Relaxed surfaces of Fe3Si2 (R-3m)

Miller indices refer to the conventional cell with roughly a = 4.9 Å, c = 18.0 Å. A slab's termination, or an adsorbate's site, needn't be the most stable one. Unless it was free, the lattice is the bulk crystal's, which may come from another functional.

A (0001) slab (12 Fe and 8 Si atoms), relaxed in r2SCAN:
20
Lattice="4.8666 0 0 -2.4333 4.2146 0 0 0 24.7456" pbc="T T F"
Si 0 0 7.027
Fe 2.433 0 7.356
Fe -1.216 2.107 7.356
Fe 1.216 2.107 7.356
Si 2.433 1.405 9.261
Si 0 2.81 9.266
Fe 2.433 0.004 11.213
Fe 1.22 2.105 11.213
Fe 3.646 2.105 11.213
Si 0 0 11.478
Si 0 2.81 13.268
Fe 1.22 0.704 13.532
Fe 3.646 0.704 13.532
Fe 2.433 2.806 13.532
Si 0 0 15.479
Si 2.433 1.405 15.485
Fe 1.216 0.702 17.389
Fe 3.65 0.702 17.389
Fe 2.433 2.81 17.389
Si 0 2.81 17.719

A (01-12) slab (36 Fe and 24 Si atoms), relaxed in r2SCAN:
60
Lattice="4.8666 0 0 0 13.6075 0 0 0 24.0633" pbc="T T F"
Fe 0 3.484 7.029
Fe 0 10.288 7.029
Si 2.433 3.799 7.078
Si 2.433 10.602 7.078
Fe 1.172 5.818 7.466
Fe 3.694 5.818 7.466
Fe 1.172 12.622 7.466
Fe 3.694 12.622 7.466
Si 0 1.089 7.641
Si 0 7.893 7.641
Si 2.433 0.568 8.758
Si 2.433 7.372 8.758
Fe 1.228 2.653 8.927
Fe 3.638 2.653 8.927
Fe 1.228 9.456 8.927
Fe 3.638 9.456 8.927
Si 0 4.75 9.297
Fe 2.433 4.964 9.347
Si 0 11.554 9.297
Fe 2.433 11.768 9.347
Fe 2.433 1.81 10.857
Fe 2.433 8.614 10.857
Si 0 2.031 10.964
Si 0 8.835 10.964
Fe 1.228 4.146 11.29
Fe 3.639 4.146 11.29
Fe 1.228 10.95 11.29
Fe 3.639 10.95 11.29
Si 2.433 6.235 11.371
Si 2.433 13.038 11.371
Si 0 5.632 12.693
Si 0 12.436 12.693
Fe 1.206 0.917 12.773
Fe 3.661 0.917 12.773
Fe 1.206 7.721 12.773
Fe 3.661 7.721 12.773
Si 2.433 3.032 13.099
Si 2.433 9.836 13.099
Fe 0 3.253 13.206
Fe 0 10.057 13.206
Fe 0 0.099 14.716
Fe 0 6.903 14.716
Si 2.433 0.313 14.767
Si 2.433 7.117 14.767
Fe 1.205 2.411 15.136
Fe 3.662 2.411 15.136
Fe 1.205 9.214 15.136
Fe 3.662 9.214 15.136
Si 0 4.495 15.306
Si 0 11.299 15.306
Si 2.433 3.974 16.422
Si 2.433 10.778 16.422
Fe 1.261 6.049 16.598
Fe 3.606 6.049 16.598
Fe 1.261 12.853 16.598
Fe 3.606 12.853 16.598
Si 0 1.265 16.985
Fe 2.433 1.579 17.034
Si 0 8.068 16.985
Fe 2.433 8.383 17.034

A (10-11) slab (36 Fe and 24 Si atoms), relaxed in r2SCAN:
60
Lattice="4.8666 0 0 0 12.7075 0 0 0 25.5942" pbc="T T F"
Si 2.433 4.095 7.062
Fe 0 4.461 7.11
Si 0 10.449 7.062
Fe 2.433 10.815 7.11
Si 2.433 0.346 8.135
Si 0 6.7 8.135
Fe 1.229 2.391 8.255
Fe 3.637 2.391 8.255
Fe 1.204 8.745 8.255
Fe 3.663 8.745 8.255
Fe 1.212 4.89 9.114
Fe 3.654 4.89 9.114
Fe 1.221 11.243 9.114
Fe 3.646 11.243 9.114
Si 0 0.585 9.289
Si 2.433 6.939 9.289
Fe 0 2.819 10.289
Si 2.433 3.072 10.269
Fe 2.433 9.173 10.289
Si 0 9.426 10.269
Si 0 5.128 11.229
Fe 2.433 5.384 11.181
Si 2.433 11.482 11.229
Fe 0 11.738 11.181
Si 0 1.249 12.1
Si 2.433 7.603 12.1
Fe 1.225 3.293 12.375
Fe 3.642 3.293 12.375
Fe 1.208 9.647 12.375
Fe 3.658 9.647 12.375
Fe 1.225 5.856 13.219
Fe 3.642 5.856 13.219
Fe 1.208 12.21 13.219
Fe 3.658 12.21 13.219
Si 2.433 1.546 13.494
Si 0 7.9 13.494
Fe 2.433 3.765 14.413
Si 0 4.022 14.365
Fe 0 10.119 14.413
Si 2.433 10.375 14.365
Si 2.433 6.077 15.326
Fe 0 6.33 15.305
Si 0 12.431 15.326
Fe 2.433 12.684 15.305
Si 2.433 2.21 16.305
Si 0 8.564 16.305
Fe 1.212 4.26 16.481
Fe 3.654 4.26 16.481
Fe 1.221 10.614 16.481
Fe 3.646 10.614 16.481
Fe 1.204 0.405 17.339
Fe 3.663 0.405 17.339
Fe 1.229 6.758 17.339
Fe 3.637 6.758 17.339
Si 0 2.449 17.459
Si 2.433 8.803 17.459
Fe 0 4.688 18.484
Si 2.433 5.054 18.532
Fe 2.433 11.042 18.484
Si 0 11.408 18.532

A (02-21) slab (36 Fe and 24 Si atoms, net moment 0.9 μB), relaxed in r2SCAN:
60
Lattice="4.8666 0 0 -2.4333 12.4723 0 0 0 26.0034" pbc="T T F"
Si 2.433 6.256 7.449
Si 2.433 10.185 7.404
Fe 0 10.444 7.56
Fe 1.258 4.223 7.702
Fe 3.609 4.223 7.702
Fe 2.433 1.887 7.912
Si 0 2.188 7.866
Fe -1.229 8.182 8.017
Fe 1.229 8.182 8.017
Si 0 6.12 8.34
Si 0 12.265 9.139
Fe -1.216 10.255 9.61
Fe 1.216 10.255 9.61
Fe 0 3.999 9.743
Si 2.433 3.77 9.75
Fe 1.205 1.663 9.975
Fe 3.662 1.663 9.975
Fe 0 7.885 10.068
Si 2.433 8.158 10.136
Si 2.433 12.112 10.512
Si 0 5.827 11.323
Si 0 9.784 11.686
Fe 2.433 10.039 11.726
Fe 1.21 3.823 11.833
Fe 3.657 3.823 11.833
Fe 0 1.495 12.074
Si 2.433 1.712 12.109
Fe -1.226 7.68 12.195
Fe 1.226 7.68 12.195
Si 2.433 5.667 12.734
Si 2.433 11.855 13.269
Fe -1.226 9.842 13.809
Fe 1.226 9.842 13.809
Si 0 3.338 13.894
Fe 2.433 3.554 13.929
Fe 1.224 1.226 14.17
Fe 3.643 1.226 14.17
Fe 2.433 7.482 14.278
Si 0 7.738 14.318
Si 0 11.695 14.68
Si 2.433 5.409 15.492
Si 2.433 9.363 15.867
Fe 0 9.636 15.935
Fe 1.229 3.386 16.029
Fe 3.638 3.386 16.029
Fe 2.433 1.05 16.261
Si 0 1.279 16.253
Fe -1.216 7.267 16.394
Fe 1.216 7.267 16.394
Si 0 5.257 16.864
Si 0 11.402 17.664
Fe -1.229 9.34 17.987
Fe 1.229 9.34 17.987
Si 2.433 2.862 18.138
Fe 0 3.162 18.092
Fe 1.176 0.826 18.302
Fe 3.691 0.826 18.302
Fe 0 7.077 18.443
Si 2.433 7.336 18.6
Si 2.433 11.266 18.554
